Relaxed structures from a DFT study of these cases:
- a Si dangling bond (backed by two Si and one O) with added F near the interface of HfO2/SiO2 on Si(001) (model 2)
- a Si dangling bond (backed by two Si and one O) near the interface of HfO2/SiO2 on Si(001) (model 2)

They can include metastable forms and reference structures, such as a clean host or a free molecule. Learned potentials proposed many of the starting structures, and made any amorphous part.

A periodic cell (FH4Hf33O130Si122, charge -1), relaxed in r2SCAN:
290
Lattice="10.8885 0 0 0 10.8885 0 -0.2638 -0.329 39.0348" pbc="T T T"
O 7.947 7.989 0.161
O 2.746 8.069 0.192
O 2.661 2.582 0.325
Si 9.018 9.178 0.536
Si 7.349 1.642 0.615
Si 1.66 6.897 0.572
Si 1.573 1.432 0.734
Si 8.969 3.443 0.694
Si 6.839 6.883 0.661
Si 3.843 9.188 0.708
Si 3.742 3.715 0.791
Si 10.785 8.027 1.697
Si 5.464 2.535 1.849
Si 10.766 2.542 1.944
Si 8.022 5.233 1.885
Si 2.677 10.726 2.018
Si 8.088 10.77 2.007
Si 2.625 5.324 2.059
Si 5.354 8.029 2.054
Si 9.472 6.633 3.146
Si 1.214 9.343 3.237
Si 4.094 1.205 3.304
Si 6.681 3.941 3.326
Si 1.207 3.95 3.333
Si 9.517 1.146 3.367
Si 4.041 6.621 3.409
Si 6.691 9.442 3.351
Si 8.129 8.012 4.53
Si 8.085 2.547 4.632
Si 2.674 2.591 4.63
Si 2.591 8.004 4.633
Si 10.748 5.316 4.668
Si 10.849 10.688 4.712
Si 5.431 5.319 4.777
Si 5.346 10.743 4.754
Si 1.329 1.206 6.003
Si 4.009 3.94 6.043
Si 9.427 3.893 6.02
Si 1.262 6.647 6.024
Si 9.445 9.341 6.018
Si 3.917 9.368 6.035
Si 6.734 1.228 6.054
Si 6.849 6.754 6.122
F 7.925 7.884 7.223
Si 10.825 2.543 7.354
Si 5.357 2.566 7.41
Si 8.08 5.2 7.407
Si 2.611 5.278 7.39
Si 5.255 7.997 7.383
Si 10.805 7.982 7.403
Si 2.614 10.737 7.416
Si 8.07 10.729 7.391
Si 9.441 1.206 8.733
Si 1.26 3.913 8.746
Si 6.67 9.347 8.739
Si 4.005 1.19 8.751
Si 6.715 3.909 8.797
Si 3.945 6.641 8.781
Si 9.435 6.598 8.761
Si 1.257 9.351 8.77
Si 2.651 2.566 10.081
Si 8.128 2.58 10.14
Si 5.344 5.295 10.133
Si 10.785 5.259 10.125
Si 8.06 7.983 10.111
Si 5.351 10.716 10.11
Si 10.742 10.689 10.106
Si 2.616 8.015 10.168
Si 1.253 1.186 11.369
Si 6.751 1.178 11.414
Si 4.006 3.905 11.485
Si 1.219 6.624 11.482
Si 6.723 6.645 11.507
Si 9.381 9.331 11.515
Si 4.007 9.388 11.519
Si 9.468 3.944 11.571
Si 0.011 2.518 12.821
Si 5.434 2.51 12.778
Si 2.602 5.278 12.805
Si 2.571 10.779 12.781
Si 8.038 5.296 12.938
Si 10.728 7.948 12.878
Si 5.41 8.041 12.879
Si 8.027 10.74 12.853
Si 9.483 1.182 14.133
Si 3.957 1.264 14.111
Si 4.001 6.633 14.113
Si 1.245 9.366 14.119
Si 1.359 3.858 14.245
Si 6.713 3.823 14.262
Si 6.655 9.485 14.338
Si 9.332 6.693 14.378
Si 4.949 4.909 15.348
Si 3.377 3.13 15.446
Si 10.524 4.931 15.398
Si 2.804 8.179 15.378
Si 10.635 10.54 15.466
Si 8.366 2.662 15.55
Si 4.867 10.55 15.558
Si 8.268 8.465 15.711
O 9.416 3.855 15.938
O 3.86 9.307 15.938
O 9.512 9.477 16.059
H 0.394 0.286 16.65
O 2.099 7.463 16.669
O 0.421 5.341 16.753
H 5.243 5.252 16.771
O 5.05 0.403 17.021
O 8.037 1.89 16.96
O 3.784 2.722 17.026
O 7.551 8.316 17.21
Si 1.18 6.485 17.536
Si 4.64 1.692 17.925
O 0.021 7.384 18.22
Si 7.595 1.461 18.454
O 7.564 10.711 18.546
O 6.074 2.068 18.637
O 2.109 5.647 18.581
Si 7.573 9.098 18.63
O 3.886 7.448 19.126
O 3.583 1.498 19.179
O 6.332 8.528 19.547
O 8.883 8.6 19.467
O 4.175 9.97 19.453
O 8.638 2.037 19.569
Si 10.348 7.913 19.619
Si 3.059 6.197 19.743
Si 4.762 8.549 19.92
Si 3.635 0.343 20.272
O 4.161 5.17 20.29
O 0.572 8.79 20.333
O 10.471 3.806 20.601
O 9.976 6.599 20.572
Si 9.643 2.4 20.818
O 6.774 5.807 20.788
O 2.225 -0.112 20.987
O 10.725 1.151 21.008
O 2.02 6.585 20.96
Si 5.411 5.121 21.312
O 4.572 0.704 21.528
O 4.269 8.377 21.479
O 5.572 3.571 21.703
Hf 8.262 6.728 21.689
O 6.988 10.489 21.741
Hf 0.248 5.261 21.836
Hf 1.951 8.53 21.76
Si 1.007 0.559 21.944
O 8.783 2.451 22.206
O 9.122 8.657 22.252
Si 5.7 0.242 22.542
O 6.837 7.978 22.664
Si 7.721 9.378 22.683
O 0.669 10.039 22.729
O 9.186 5.467 22.813
O 5.082 5.77 22.826
O 1.648 1.613 22.942
O 0.571 7.383 23.012
O -0.002 3.757 23.105
O 2.052 5.043 23.157
O 6.1 1.512 23.483
Hf 5.408 3.538 23.64
Hf 4.928 7.733 23.642
O 2.925 8.222 23.57
O 5.41 10.008 23.714
Hf 9.119 3.344 23.938
Hf 1.629 3.217 24.146
Hf 10.367 8.887 24.068
O 8.167 10.086 24.072
O 3.688 2.788 24.328
O 7.203 4.004 24.293
Hf 1.961 6.583 24.498
O 8.951 7.749 25.018
Hf 6.702 0.379 25.241
O -0.116 2.428 25.23
O 3.826 6.544 25.192
O 8.275 1.87 25.284
O 6.155 7.511 25.308
O 0.655 5.244 25.381
O 0.093 10.278 25.447
O 0.661 7.85 25.655
O 5.218 4.342 25.879
O 9.105 4.496 25.938
Hf 9.973 6.355 26.149
O 5.843 1.927 26.173
O 2.063 3.358 26.164
Hf 9.816 0.846 26.301
Hf 3.92 2.681 26.438
Hf 7.179 3.591 26.409
Hf 7.484 8.551 26.497
O 5.729 10.012 26.46
O 8.227 10.477 26.555
Hf 5.171 6.261 26.764
Hf 0.238 3.722 27.043
O 3.31 0.884 27.198
Hf 1.229 9.463 27.178
O 3.103 8.721 27.293
O 6.857 5.228 27.537
O 8.95 7.541 27.518
O 9.734 2.341 27.696
O 0.059 0.064 27.904
O -0.151 5.568 27.891
O 6.233 7.752 27.879
O 3.818 6.105 28.24
Hf 4.521 10.066 28.152
O 7.254 2.789 28.312
O 3.857 3.377 28.344
O 1.121 2.698 28.535
O 0.754 8.067 28.516
O 6.463 10.064 29.106
Hf 2.832 1.714 29.159
Hf 2.728 7.608 29.245
O 2.365 10.23 29.186
Hf 9.926 7.129 29.319
O 4.645 0.829 29.374
Hf 10.484 1.38 29.46
Hf 7.17 4.482 29.532
O 8.61 0.717 29.613
Hf 6.617 1.257 29.564
O 4.416 8.564 29.674
O 8.879 5.437 29.754
Hf 6.367 8.073 29.941
Hf 4.105 4.655 30.007
O 5.9 5.981 29.997
O 8.509 8.374 30.116
O 5.672 3.156 30.266
O 1.427 1.236 30.526
O 2.689 5.95 30.501
O 2.908 3.161 30.828
O 10.491 10.414 30.788
O -0.159 6.445 31.016
O 10.463 2.838 31.053
O 1.867 8.205 31.051
Hf 1.623 10.175 31.189
Hf 8.511 10.282 31.241
O 7.852 3.801 31.376
O 7.037 1.093 31.5
Hf 9.7 4.717 31.58
O 6.743 9.216 31.68
Hf 1.363 2.698 32.038
O 3.38 10.407 32.042
O 4.935 4.687 32.14
Hf 1.564 6.522 32.249
Hf 6.16 2.845 32.328
O 0.813 4.578 32.476
O 5.435 7.376 32.529
O 1.113 0.7 32.916
O 4.745 1.57 32.921
Si 4.768 5.983 33.133
Si 6.184 8.707 33.125
O 8.856 10.327 33.206
Si 4.192 0.112 33.295
O 9.007 5.398 33.277
O 3.211 6.266 33.336
O 0.597 7.613 33.576
O 5.261 9.863 33.768
O 7.415 8.409 34.141
O 6.605 3.334 34.171
Si 1.658 0.901 34.431
O 1.583 2.602 34.362
O 5.642 5.768 34.461
O 3.147 0.328 34.555
Si 8.554 9.526 34.586
Si 9.255 5.156 34.847
O 10.198 3.819 34.974
Si 0.058 7.652 35.087
Si 6.418 4.55 35.2
O 9.925 8.907 35.205
Si 0.807 3.57 35.515
O 10.057 6.37 35.51
O 0.749 0.39 35.643
O 1.641 4.908 35.724
O 7.893 4.997 35.688
O 7.895 10.391 35.797
O 1.356 7.547 36.084
O 5.492 4.252 36.48
Si 1.95 6.167 36.732
O 0.735 2.666 36.846
O 3.568 6.174 36.891
Si 0.221 1.129 37.005
O 9.51 1.087 37.062
Si 8.337 -0.02 37.283
Si 4.694 5.181 37.54
O 7.107 0.684 38.085
O 1.165 5.869 38.127
O 8.984 9.644 38.143
O 0.843 0.459 38.321
H 9.086 3.499 38.342
O 5.773 6.058 38.356
O 3.93 4.114 38.45
H 4.214 9.46 38.539

A periodic cell (FH4Hf33O130Si122, charge -1), relaxed in r2SCAN:
290
Lattice="10.8885 0 0 0 10.8885 0 -0.2638 -0.329 39.0348" pbc="T T T"
O 7.894 8.044 0.116
O 2.712 8.078 0.205
O 2.634 2.59 0.288
Si 8.986 9.206 0.515
Si 7.324 1.658 0.608
Si 1.621 6.906 0.565
Si 6.816 6.919 0.634
Si 1.546 1.446 0.714
Si 8.95 3.465 0.695
Si 3.811 9.205 0.7
Si 3.709 3.726 0.757
Si 10.73 8.042 1.683
Si 5.431 2.555 1.816
Si 10.748 2.555 1.937
Si 8.007 5.284 1.859
Si 2.591 5.324 2.037
Si 5.337 8.054 2.043
Si 2.643 10.746 2.001
Si 8.064 10.785 2.006
Si 9.436 6.662 3.177
Si 1.154 9.367 3.192
Si 4.068 1.225 3.275
Si 1.184 3.96 3.328
Si 6.658 3.979 3.258
Si 9.478 1.182 3.36
Si 3.983 6.659 3.366
Si 6.666 9.46 3.362
Si 2.642 2.591 4.62
Si 8.048 2.616 4.588
Si 2.524 8.04 4.58
Si 8.085 8.027 4.603
Si 5.337 5.289 4.695
Si 10.736 5.331 4.667
Si 10.805 10.698 4.689
Si 5.317 10.777 4.731
Si 1.29 1.2 6.001
Si 6.722 1.266 6.001
Si 3.977 3.943 6.049
Si 9.392 3.941 6.014
Si 1.246 6.668 6.013
Si 6.725 6.664 6.004
Si 9.435 9.349 6.038
Si 3.887 9.375 5.966
Si 10.795 2.565 7.344
Si 5.269 8.007 7.27
Si 8.088 10.786 7.312
Si 5.355 2.579 7.391
Si 2.618 5.321 7.388
Si 8.05 5.296 7.392
Si 10.8 8.005 7.404
Si 2.623 10.747 7.39
Si 5.985 10.095 7.998
Si 3.97 1.241 8.732
Si 9.444 1.194 8.727
Si 1.248 3.941 8.725
Si 6.714 3.938 8.772
Si 9.473 6.594 8.752
Si 4.012 6.667 8.757
Si 1.271 9.371 8.757
F 7.16 8.636 9.581
Si 2.619 2.607 10.072
Si 8.125 2.582 10.114
Si 10.79 5.247 10.127
Si 5.362 5.289 10.139
Si 2.645 8.02 10.139
Si 10.76 10.684 10.103
Si 5.284 10.779 10.101
Si 8.268 7.753 10.367
Si 1.281 1.171 11.364
Si 6.768 1.154 11.388
Si 4.019 3.893 11.485
Si 1.255 6.618 11.466
Si 4.048 9.364 11.506
Si 9.481 3.908 11.572
Si 6.76 6.5 11.624
Si 9.49 9.317 11.59
Si 0.037 2.487 12.814
Si 5.457 2.48 12.771
Si 2.623 5.263 12.8
Si 2.604 10.749 12.767
Si 8.048 10.718 12.841
Si -0.079 7.915 12.932
Si 5.452 8.013 12.876
Si 8.08 5.194 13.026
Si 3.977 1.237 14.102
Si 9.501 1.162 14.124
Si 4.022 6.619 14.107
Si 1.373 3.839 14.235
Si 1.3 9.362 14.151
Si 6.719 3.755 14.314
Si 6.684 9.467 14.332
Si 9.368 6.663 14.405
Si 3.388 3.105 15.435
Si 4.956 4.887 15.351
Si 10.548 4.895 15.417
Si 2.849 8.163 15.4
Si 10.656 10.529 15.468
Si 8.392 2.618 15.573
Si 4.897 10.531 15.557
Si 8.293 8.449 15.715
O 9.441 3.816 15.956
O 3.918 9.274 15.968
O 9.538 9.459 16.062
H 0.397 0.291 16.652
O 2.127 7.434 16.675
H 5.227 5.238 16.777
O 0.462 5.298 16.765
O 5.083 0.396 17.013
O 8.087 1.834 16.979
O 3.795 2.7 17.016
O 7.567 8.309 17.209
Si 1.207 6.455 17.541
Si 4.662 1.681 17.918
O 0.041 7.35 18.22
Si 7.612 1.438 18.469
O 6.096 2.065 18.627
O 2.136 5.625 18.592
Si 7.589 9.078 18.636
O 7.562 10.69 18.574
O 3.889 7.451 19.135
O 3.608 1.487 19.174
O 8.909 8.588 19.457
O 4.221 9.969 19.463
O 8.648 2.021 19.585
Si 10.368 7.894 19.615
O 6.355 8.493 19.554
Si 3.079 6.19 19.752
Si 4.784 8.539 19.928
Si 3.658 0.338 20.273
O 4.19 5.171 20.293
O 0.594 8.773 20.325
O 10.483 3.799 20.603
O 9.991 6.589 20.578
Si 9.659 2.391 20.826
O 6.801 5.797 20.798
O 2.244 -0.121 20.98
O 10.744 1.145 21.011
O 2.037 6.572 20.968
Si 5.436 5.116 21.318
O 4.581 0.709 21.536
O 4.288 8.368 21.486
O 5.59 3.565 21.706
Hf 8.282 6.724 21.702
O 6.994 10.482 21.739
Hf 0.265 5.252 21.838
Hf 1.966 8.52 21.759
Si 1.028 0.55 21.942
O 8.799 2.442 22.214
O 9.135 8.657 22.25
Si 5.711 0.239 22.545
O 6.853 7.975 22.671
Si 7.734 9.377 22.683
O 0.688 10.03 22.725
O 9.207 5.46 22.825
O 5.1 5.764 22.831
O 1.669 1.602 22.942
O 0.584 7.378 23.012
O 0.014 3.745 23.103
O 2.066 5.036 23.163
O 6.115 1.509 23.485
Hf 5.421 3.534 23.643
Hf 4.941 7.728 23.643
O 2.938 8.216 23.571
O 5.422 10.005 23.717
Hf 9.134 3.344 23.941
Hf 1.643 3.207 24.145
Hf 10.381 8.886 24.068
O 8.181 10.091 24.068
O 3.701 2.781 24.329
O 7.215 4.002 24.295
Hf 1.971 6.579 24.5
O 8.961 7.752 25.017
Hf 6.713 0.378 25.242
O -0.105 2.426 25.229
O 3.836 6.54 25.194
O 8.284 1.871 25.287
O 6.165 7.507 25.311
O 0.662 5.244 25.382
O 0.105 10.279 25.446
O 0.67 7.85 25.654
O 5.228 4.339 25.881
O 9.115 4.496 25.939
Hf 9.98 6.357 26.148
O 5.853 1.925 26.176
O 2.072 3.358 26.163
Hf 9.824 0.846 26.3
Hf 3.929 2.678 26.438
Hf 7.19 3.59 26.41
Hf 7.489 8.55 26.5
O 5.737 10.011 26.46
O 8.236 10.475 26.554
Hf 5.178 6.259 26.767
Hf 0.245 3.725 27.04
O 3.314 0.881 27.195
Hf 1.238 9.468 27.181
O 3.109 8.72 27.293
O 6.866 5.229 27.537
O 8.953 7.539 27.517
O 9.738 2.344 27.692
O 0.062 0.067 27.904
O -0.145 5.57 27.891
O 6.234 7.754 27.882
O 3.821 6.104 28.24
Hf 4.527 10.065 28.15
O 7.258 2.792 28.314
O 3.861 3.375 28.343
O 1.125 2.701 28.532
O 0.756 8.069 28.514
O 6.466 10.066 29.107
Hf 2.834 1.714 29.156
Hf 2.73 7.608 29.243
O 2.363 10.23 29.181
Hf 9.928 7.132 29.317
O 4.645 0.828 29.373
Hf 10.483 1.386 29.456
Hf 7.172 4.484 29.532
O 8.61 0.721 29.61
Hf 6.616 1.26 29.563
O 4.417 8.566 29.675
O 8.881 5.439 29.753
Hf 6.365 8.073 29.945
Hf 4.104 4.656 30.004
O 5.899 5.981 29.995
O 8.508 8.373 30.118
O 5.671 3.159 30.265
O 1.426 1.238 30.521
O 2.687 5.951 30.501
O 2.908 3.161 30.825
O 10.489 10.415 30.785
O 10.462 2.844 31.048
O -0.16 6.449 31.015
O 1.868 8.208 31.049
Hf 1.62 10.178 31.184
Hf 8.509 10.286 31.235
O 7.852 3.805 31.377
O 7.037 1.098 31.497
Hf 9.698 4.723 31.579
O 6.738 9.228 31.676
Hf 1.361 2.704 32.032
O 3.374 10.415 32.038
O 4.929 4.691 32.136
Hf 1.561 6.529 32.248
Hf 6.158 2.848 32.325
O 0.811 4.584 32.474
O 5.436 7.381 32.51
O 1.108 0.709 32.91
O 4.746 1.571 32.922
Si 4.767 5.991 33.123
Si 6.178 8.713 33.118
O 8.849 10.338 33.2
Si 4.185 0.116 33.294
O 8.997 5.412 33.271
O 3.211 6.279 33.332
O 0.586 7.624 33.568
O 5.247 9.86 33.767
O 7.407 8.416 34.135
O 6.599 3.344 34.168
Si 1.65 0.911 34.425
O 1.578 2.613 34.356
O 5.645 5.785 34.449
O 3.138 0.335 34.552
Si 8.541 9.538 34.58
Si 9.245 5.168 34.84
O 10.19 3.832 34.962
Si 0.043 7.666 35.078
Si 6.411 4.563 35.193
O 9.912 8.921 35.201
Si 0.798 3.583 35.504
O 10.046 6.383 35.503
O 0.734 0.403 35.632
O 1.629 4.924 35.714
O 7.885 5.006 35.685
O 7.875 10.406 35.786
O 1.34 7.566 36.076
O 5.474 4.27 36.466
Si 1.931 6.184 36.721
O 0.723 2.68 36.835
O 3.549 6.199 36.877
Si 0.199 1.146 36.988
O 9.486 1.116 37.032
Si 8.318 0.008 37.267
Si 4.669 5.2 37.521
O 7.09 0.711 38.074
O 1.14 5.887 38.114
O 8.974 9.681 38.132
O 0.804 0.469 38.307
H 9.068 3.507 38.339
O 5.746 6.072 38.342
O 3.892 4.133 38.42
H 4.17 9.464 38.518

A periodic cell (FH4Hf33O130Si122, charge -1), relaxed in r2SCAN:
290
Lattice="10.8885 0 0 0 10.8885 0 -0.2638 -0.329 39.0348" pbc="T T T"
O 7.91 8.02 0.129
O 2.712 8.078 0.211
O 2.636 2.586 0.304
Si 8.989 9.196 0.52
Si 7.326 1.652 0.609
Si 1.622 6.904 0.565
Si 6.817 6.908 0.642
Si 1.544 1.442 0.716
Si 8.949 3.46 0.695
Si 3.811 9.204 0.706
Si 3.711 3.726 0.763
Si 10.735 8.035 1.689
Si 5.433 2.55 1.819
Si 10.745 2.551 1.936
Si 8.007 5.271 1.869
Si 2.588 5.324 2.038
Si 5.339 8.051 2.044
Si 2.636 10.741 2.008
Si 8.062 10.777 2.006
Si 9.437 6.657 3.182
Si 1.162 9.352 3.211
Si 4.057 1.23 3.274
Si 1.177 3.961 3.326
Si 6.668 3.957 3.275
Si 9.487 1.163 3.358
Si 3.995 6.647 3.367
Si 6.667 9.455 3.368
Si 2.634 2.593 4.616
Si 8.077 2.601 4.602
Si 2.534 8.013 4.592
Si 8.081 8.026 4.604
Si 5.343 5.276 4.702
Si 10.733 5.331 4.671
Si 10.805 10.687 4.702
Si 5.309 10.783 4.723
Si 1.282 1.213 5.997
Si 6.699 1.301 5.988
Si 3.961 3.941 6.045
Si 9.388 3.949 6.029
Si 1.236 6.671 6.026
Si 6.713 6.68 6.001
Si 3.849 9.402 5.954
Si 9.408 9.356 6.044
Si 5.212 8.023 7.248
Si 8.05 10.825 7.31
Si 5.358 2.608 7.404
Si 10.801 2.568 7.352
Si 2.608 5.307 7.393
Si 8.054 5.321 7.395
Si 10.777 8.001 7.41
Si 2.587 10.747 7.405
Si 6.48 9.544 8.48
Si 4.001 1.207 8.724
Si 9.437 1.214 8.737
Si 1.31 3.875 8.74
Si 9.509 6.559 8.746
Si 6.727 3.961 8.784
Si 3.983 6.668 8.758
Si 1.248 9.357 8.776
F 7.4 8.471 9.272
Si 2.681 2.551 10.09
Si 8.14 2.612 10.125
Si -0.055 5.213 10.11
Si 5.368 5.324 10.142
Si 2.628 8.008 10.148
Si 5.32 10.746 10.095
Si 10.732 10.686 10.113
Si 8.83 7.262 10.857
Si 1.268 1.171 11.364
Si 6.764 1.195 11.385
Si 4.033 3.912 11.488
Si 1.229 6.62 11.473
Si 4.013 9.37 11.508
Si 9.478 3.962 11.578
Si 6.741 6.582 11.6
Si 9.437 9.365 11.6
Si 0.026 2.51 12.796
Si 5.45 2.497 12.779
Si 2.624 5.279 12.788
Si 2.575 10.75 12.78
Si 8.029 10.77 12.843
Si 10.756 7.924 12.903
Si 5.43 8.046 12.875
Si 8.039 5.237 13.006
Si 3.964 1.239 14.097
Si 9.516 1.175 14.123
Si 4.03 6.619 14.111
Si 1.368 3.852 14.216
Si 1.3 9.324 14.158
Si 6.736 3.75 14.318
Si 6.688 9.49 14.326
Si 9.34 6.68 14.403
Si 4.962 4.878 15.341
Si 3.379 3.112 15.426
Si 10.538 4.914 15.397
Si 2.869 8.168 15.412
Si 10.673 10.531 15.457
Si 8.407 2.623 15.577
Si 4.905 10.538 15.554
Si 8.302 8.461 15.708
O 9.449 3.828 15.964
O 3.95 9.269 15.98
O 9.539 9.48 16.059
H 0.399 0.314 16.639
O 0.481 5.324 16.727
O 2.152 7.459 16.704
H 5.23 5.228 16.768
O 5.09 0.411 17.006
O 8.101 1.837 16.983
O 3.785 2.708 17.011
O 7.563 8.331 17.201
Si 1.21 6.47 17.531
Si 4.662 1.693 17.908
O 0.032 7.358 18.205
Si 7.611 1.446 18.468
O 6.096 2.077 18.621
O 2.114 5.629 18.598
Si 7.583 9.087 18.632
O 7.563 10.699 18.586
O 3.893 7.438 19.136
O 3.609 1.491 19.167
O 8.895 8.576 19.463
O 4.202 9.963 19.454
O 8.641 2.031 19.59
Si 10.366 7.897 19.602
O 6.348 8.502 19.551
Si 3.07 6.185 19.749
Si 4.777 8.538 19.921
Si 3.655 0.34 20.262
O 4.173 5.157 20.293
O 0.589 8.776 20.318
O 10.486 3.796 20.609
O 9.996 6.59 20.567
Si 9.657 2.389 20.824
O 6.785 5.803 20.782
O 2.242 -0.117 20.979
O 10.739 1.141 21.005
O 2.034 6.575 20.971
Si 5.427 5.113 21.308
O 4.582 0.708 21.523
O 4.281 8.371 21.481
O 5.593 3.565 21.701
Hf 8.274 6.733 21.671
O 6.995 10.49 21.746
Hf 0.258 5.259 21.831
Hf 1.964 8.524 21.751
Si 1.024 0.552 21.937
O 8.803 2.437 22.218
O 9.13 8.663 22.254
Si 5.705 0.243 22.542
O 6.845 7.975 22.658
Si 7.725 9.376 22.686
O 0.687 10.032 22.722
O 9.187 5.469 22.802
O 5.093 5.761 22.823
O 1.656 1.611 22.937
O 0.578 7.378 23.011
O 0.003 3.768 23.117
O 2.064 5.037 23.162
O 6.101 1.512 23.488
Hf 5.413 3.545 23.637
Hf 4.935 7.73 23.633
O 2.932 8.217 23.566
O 5.409 10.006 23.711
Hf 9.123 3.346 23.939
Hf 1.635 3.211 24.144
Hf 10.379 8.883 24.06
O 8.158 10.077 24.083
O 3.696 2.789 24.328
O 7.207 4.005 24.297
Hf 1.969 6.58 24.495
O 8.961 7.747 25.013
Hf 6.701 0.382 25.242
O -0.114 2.427 25.228
O 3.834 6.543 25.19
O 8.275 1.872 25.286
O 6.162 7.509 25.302
O 0.664 5.248 25.389
O 0.094 10.279 25.442
O 0.669 7.853 25.653
O 5.223 4.343 25.882
O 9.111 4.498 25.939
Hf 9.979 6.357 26.147
O 5.847 1.927 26.187
O 2.064 3.352 26.162
Hf 9.816 0.846 26.297
Hf 3.925 2.685 26.435
Hf 7.184 3.591 26.41
Hf 7.493 8.554 26.481
O 5.728 10.012 26.456
O 8.228 10.481 26.559
Hf 5.177 6.265 26.76
Hf 0.238 3.725 27.038
O 3.312 0.887 27.198
Hf 1.228 9.464 27.17
O 3.103 8.728 27.291
O 6.862 5.231 27.537
O 8.955 7.547 27.513
O 9.733 2.343 27.692
O 0.058 0.065 27.901
O -0.153 5.57 27.894
O 6.243 7.757 27.871
Hf 4.52 10.075 28.145
O 3.821 6.113 28.239
O 7.257 2.796 28.318
O 3.855 3.384 28.342
O 1.119 2.703 28.532
O 0.755 8.07 28.513
O 6.462 10.074 29.104
Hf 2.831 1.721 29.155
Hf 2.73 7.617 29.241
O 2.363 10.233 29.186
Hf 9.927 7.134 29.312
O 4.642 0.836 29.375
Hf 10.482 1.385 29.453
Hf 7.168 4.49 29.531
O 8.608 0.724 29.617
Hf 6.613 1.265 29.563
O 4.419 8.572 29.667
O 8.874 5.446 29.755
Hf 6.37 8.081 29.926
Hf 4.102 4.664 30.001
O 5.898 5.991 29.995
O 8.511 8.383 30.11
O 5.666 3.166 30.265
O 1.424 1.243 30.521
O 2.686 5.958 30.5
O 2.903 3.171 30.823
O 10.488 10.417 30.788
O 10.459 2.848 31.045
O -0.164 6.452 31.015
O 1.866 8.211 31.049
Hf 1.62 10.181 31.181
Hf 8.508 10.285 31.233
O 7.847 3.807 31.378
O 7.026 1.1 31.499
Hf 9.694 4.724 31.577
O 6.74 9.215 31.675
Hf 1.358 2.708 32.029
O 3.372 10.413 32.043
O 4.928 4.698 32.139
Hf 1.557 6.53 32.243
Hf 6.153 2.853 32.323
O 0.805 4.585 32.476
O 5.412 7.389 32.537
O 1.107 0.714 32.91
O 4.73 1.585 32.919
Si 4.755 5.991 33.133
Si 6.173 8.716 33.12
O 8.846 10.337 33.202
Si 4.184 0.124 33.293
O 8.995 5.41 33.273
O 3.196 6.264 33.342
O 0.583 7.624 33.569
O 5.259 9.881 33.764
O 7.401 8.416 34.14
O 6.596 3.339 34.171
Si 1.65 0.913 34.424
O 1.577 2.613 34.361
O 5.631 5.777 34.461
O 3.138 0.337 34.555
Si 8.539 9.535 34.578
Si 9.242 5.166 34.841
O 10.186 3.829 34.97
Si 0.041 7.664 35.077
Si 6.409 4.558 35.195
O 9.908 8.918 35.204
Si 0.795 3.58 35.506
O 10.045 6.379 35.506
O 0.733 0.402 35.633
O 1.628 4.919 35.721
O 7.882 5.005 35.687
O 7.877 10.402 35.791
O 1.339 7.564 36.079
O 5.479 4.263 36.477
Si 1.93 6.182 36.721
O 0.721 2.678 36.841
O 3.548 6.195 36.883
Si 0.201 1.143 36.989
O 9.489 1.109 37.048
Si 8.32 0 37.27
Si 4.669 5.195 37.523
O 7.09 0.702 38.079
O 1.141 5.886 38.117
O 8.972 9.671 38.139
O 0.811 0.466 38.309
H 9.066 3.505 38.341
O 3.892 4.128 38.425
O 5.741 6.068 38.353
H 4.171 9.47 38.529
